Relaxed point defects in Zr4N3 (C2/m)

Each is one defect in a periodic cell, named by the atoms that it adds and removes. Nearby atoms may have rearranged, and its site needn't be the most stable one. Unless it was free, the lattice is the bulk crystal's, which may come from another functional.

One interstitial Ne atom (N30NeZr40, net moment 0.3 μB), relaxed in r2SCAN with the lattice free:
71
Lattice="-4.3536 -8.1864 -5.514 10.847 0.0002 -0.0405 -21.6944 -16.3727 0.0805" pbc="T T T"
N -15.189 -21.291 -5.457
N -9.779 -19.645 -5.49
N -4.366 -14.726 -5.487
N -9.779 -13.105 -5.49
N -4.342 -11.458 -5.496
N -15.209 -18.034 -5.437
N -4.338 -8.186 -5.441
Zr -16.722 -22.879 -4.892
Zr -5.848 -16.386 -4.851
Zr -0.408 -11.471 -4.876
Zr -0.355 -8.186 -4.904
Zr -22.103 -21.294 -4.785
Zr -16.698 -19.654 -4.808
Zr -11.276 -18.029 -4.779
Zr -11.267 -14.747 -4.814
Zr -5.831 -13.095 -4.831
Zr -5.837 -9.826 -4.841
N -1.89 -13.107 -4.157
N -1.806 -9.886 -4.195
N -1.833 -6.531 -4.173
N -18.17 -21.285 -4.097
N -12.734 -19.653 -4.095
N -18.162 -18.014 -4.103
N -12.759 -16.378 -4.09
N -7.301 -14.729 -4.114
N -7.316 -11.462 -4.125
N 3.582 -8.186 -4.143
Zr -3.033 -8.29 -3.586
Zr -3.3 -11.479 -3.472
Zr -8.758 -9.844 -3.463
Zr 2.12 -6.561 -3.5
Zr -14.11 -21.267 -3.446
Zr -19.576 -19.645 -3.423
Zr -14.158 -18.008 -3.413
Zr -8.744 -16.378 -3.445
Zr -14.154 -14.738 -3.416
Zr -8.742 -13.102 -3.433
Ne -4.867 -7.461 -2.698
Zr -17.302 -18.007 -1.978
Zr -11.869 -16.378 -1.985
Zr -6.46 -14.738 -2.014
Zr -11.873 -13.103 -1.997
Zr -6.466 -11.479 -2
Zr -1.009 -9.844 -2.01
Zr -1.041 -6.561 -2.011
Zr 4.342 -4.894 -2.027
Zr -1.039 -3.274 -2.008
Zr -6.737 -8.29 -1.89
N -2.501 -8.185 -1.37
N 2.967 -3.281 -1.377
N -13.298 -18.014 -1.287
N -18.702 -16.378 -1.301
N -13.308 -14.731 -1.312
N -7.879 -13.106 -1.315
N -13.296 -11.462 -1.305
N -7.963 -9.886 -1.28
N 2.914 -6.531 -1.338
N -2.445 -4.913 -1.335
Zr 6.931 -3.281 -0.663
Zr 1.51 -1.658 -0.693
Zr -14.764 -16.385 -0.579
Zr -9.345 -14.745 -0.615
Zr -14.782 -13.096 -0.601
Zr -9.359 -11.471 -0.595
Zr -3.929 -9.827 -0.629
Zr -9.411 -8.186 -0.567
Zr 1.488 -4.922 -0.645
Zr -3.888 -6.505 -0.528
N -5.429 -8.185 -0.033
N 5.442 -1.661 -0.037
N -16.248 -14.726 0.059
